Relaxed structures from a DFT study of TiCl4 adsorbed on bare amorphous HfO2

They can include metastable forms and reference structures, such as a clean host or a free molecule. Learned potentials proposed many of the starting structures, and made any amorphous part.

A slab (Cl4H6Hf28O59Ti), relaxed in r2SCAN+rVV10 with the first 49 atoms held:
98
Lattice="11.0452 0 0 -0.3012 10.8186 0 0 0 32" pbc="T T F"
H 3.936 6.808 5
O 4.146 7.473 5.655
H 0.503 1.544 6.021
H 2.618 3.776 6.006
O 1.034 0.885 6.479
O 1.971 3.436 6.627
H 6.892 8.544 6.691
O 1.544 9.102 6.869
O 9.528 8.735 7.066
Hf 3.057 7.979 7.209
H 4.377 10.627 7.22
O 2.018 6.307 7.3
O 4.565 9.685 7.311
O 6.901 8.257 7.61
Hf -0.088 9.996 7.559
O 10.165 4.413 7.75
Hf 2.333 1.742 7.914
O 4.261 1.958 7.916
Hf 1.026 4.792 7.981
H 6.879 6.044 7.958
O 9.872 0.572 8.287
O 6.962 5.309 8.578
O 7.571 2.533 8.751
Hf 8.725 8.243 8.782
O 1.72 0.124 8.932
Hf 5.617 9.168 9.042
O 1.548 3.061 9.13
Hf 8.717 4.309 9.109
O 3.958 7.954 9.117
Hf 5.618 2.347 9.356
O 9.403 6.454 9.389
O 10.53 9.066 9.431
O 5.564 0.263 9.567
Hf 8.797 1.012 9.78
O 7.66 9.826 9.836
O 0.983 5.385 9.872
O 5.046 4.194 9.951
O 6.887 7.56 9.973
O 9.74 2.813 10.215
Hf 6.206 5.764 10.69
O 1.466 8.172 10.661
Hf 0.733 10.249 10.7
Hf -0.152 6.857 10.828
Hf 0.517 3.438 10.92
O 7.726 4.499 10.956
O 4.279 2.079 11.061
O 6.846 1.814 11.203
Hf 3.387 7.977 11.179
O 5.192 9.052 11.168
O 9.921 0.177 11.274
O 0.965 1.481 11.323
O 4.162 6.132 11.312
O 2.817 10.206 11.516
Hf 5.201 0.306 11.635
O 10.358 5.081 11.655
Hf 4.001 3.963 11.762
Hf 7.426 8.702 11.761
O 9.419 8.057 11.891
O 2.026 4.067 12.164
O 6.768 6.891 12.424
Hf 7.454 3.123 12.647
O 5.766 4.413 12.641
O 6.707 10.429 12.588
O 0.439 9.863 12.707
Hf 10.71 1.032 12.981
O 0.512 6.894 13.072
O -0.075 3.104 13.191
O 3.065 8.126 13.232
O 8.714 1.657 13.405
O 4.498 0.215 13.527
O 3.805 2.849 13.58
Hf 10.415 5.152 13.643
Hf 2.324 10.142 13.625
O 8.409 4.691 13.683
O 1.588 1.192 13.932
Hf 1.91 3.204 14.024
Hf 10.251 8.566 13.957
O 7.941 8.658 13.995
O 3.505 5.307 14.125
O 6.28 2.498 14.227
Hf 7.575 6.511 14.214
Hf 7.641 10.766 14.304
Hf 2.182 6.729 14.429
O 9.674 10.493 14.363
O 9.561 6.733 14.667
Hf 5.09 4.2 14.767
O 1.01 4.91 14.818
O 1.167 8.865 14.901
Hf 4.915 1.168 15.253
O 6.271 5.701 15.357
O 6.566 0.194 15.672
O 2.899 10.627 15.687
O 4.432 2.902 16.109
Ti 1.403 9.956 16.588
Cl 2.872 7.125 16.669
Cl 0.735 1.173 16.816
Cl 10.249 8.857 16.803
Cl 2.103 9.678 18.642
